Relaxed crystal structures

KBa4B3N6 (Im-3m), relaxed in r2SCAN:
{"group": "Im-3m", "cell": {"a": 8.049}, "sites": [["K", "2a", 0, 0, 0], ["Ba", "8c", 0.25, 0.25, 0.25], ["B", "6b", 0, 0.5, 0.5], ["N", "12e", 0.333, 0, 0]]}

Ba6N3H2Br (P-3m1), relaxed in r2SCAN:
{"group": "P-3m1", "cell": {"a": 4.054, "c": 21.723}, "sites": [["Ba", "2c", 0, 0, 0.2467], ["Ba", "2d", "1/3", "2/3", 0.0685], ["Ba", "2d", "1/3", "2/3", 0.6164], ["N", "1a", 0, 0, 0], ["N", "2d", "1/3", "2/3", 0.3156], ["H", "2d", "1/3", "2/3", 0.8423], ["Br", "1b", 0, 0, 0.5]]}

Ba6N3H2Br (C2/m), relaxed in r2SCAN:
{"group": "C2/m", "cell": {"a": 7.098, "b": 12.18, "c": 7.704, "beta": 107.07}, "sites": [["Br", "2b", 0, 0.5, 0], ["H", "4g", 0, 0.1703, 0], ["N", "2c", 0, 0, 0.5], ["N", "4h", 0, 0.3317, 0.5], ["Ba", "4i", 0.2611, 0, 0.3093], ["Ba", "8j", 0.2788, 0.3254, 0.2931]]}
